Computed properties of MoRh4Pt4 (I4/mmm)

The starting structure is a guess, made by putting other elements into another crystal's structure, and relaxing or resizing it with learned potentials.

How was it computed?
Our DFT code relaxed the cell in r2SCAN, with our DFT code's soft PAW datasets, plane waves to 500 eV, Gaussian smearing of 0.1 eV. That geometry also served for the hybrid HSE06 (our DFT code). A copy was also relaxed with PBEsol (our DFT code) and the machine-learned potential SevenNet-0.

Computing times, on virtual CPUs of a shared AMD EPYC server
Method | k-points | One run
r2SCAN (our DFT code) | 9×9×9 | 98 s on 1 CPU
r2SCAN (VASP) | 9×9×9 | not given
PBEsol (our DFT code) | 9×9×9 | 57 s on 1 CPU
r2SCAN+D3(BJ) (our DFT code) | 9×9×9 | 53 s on 1 CPU
HSE06 (our DFT code) | 9×9×9 | 74 s on 16 CPUs
SevenNet-0 | n/a | under 1 s on 1 CPU
One run is the wall time to compute the 9-atom cell from scratch, at fixed geometry with those k-points, plus any analysis of its bands, orbitals and charges, which differs between methods.

HSE06 tends to make a metal's bands too wide and its moments too large, so a GGA is often nearer to measurement. The density of states is a broadened average over interpolated bands, and can be 20% or more from the value at the Fermi level itself.

Where are the atoms?
The crystal is tetragonal (I4/mmm). Its primitive cell in extended XYZ format, in Å:
9
Lattice="-4.097 4.097 1.9471 4.097 -4.097 1.9471 4.097 4.097 -1.9471" pbc="T T T"
Mo 0 0 0
Rh 2.717 0 0
Rh 5.477 0 0
Rh 0 2.717 0
Rh 0 5.477 0
Pt 2.754 2.754 0
Pt 1.343 1.343 1.947
Pt 1.343 -1.343 1.947
Pt -1.343 1.343 1.947

What is known of its stability?
At 0 K, PBEsol finds no imaginary vibration at the zone centre.

What does the calculation predict?
Property | r2SCAN | HSE06 | PBEsol | SevenNet-0
Formation energy (eV/atom) | −0.199 | n/a | −0.198 | −0.152
Volume per atom (Å³) | 14.53 | n/a | 14.29 | 15.06
Bulk modulus (GPa) | n/a | n/a | 297 | 240
Density of states at E_F (states/eV per atom) | 0.94 | 0.74 | 0.96 | n/a
Shear modulus (GPa) | n/a | n/a | 148 | 61
Debye temperature from elasticity (K) | n/a | n/a | 408 | 268
Highest phonon at Γ (cm⁻¹) | n/a | n/a | 214 | 177

It has no band gap in r2SCAN, and the states at the Fermi level are mainly Rh d and Pt d. It has none in HSE06 either.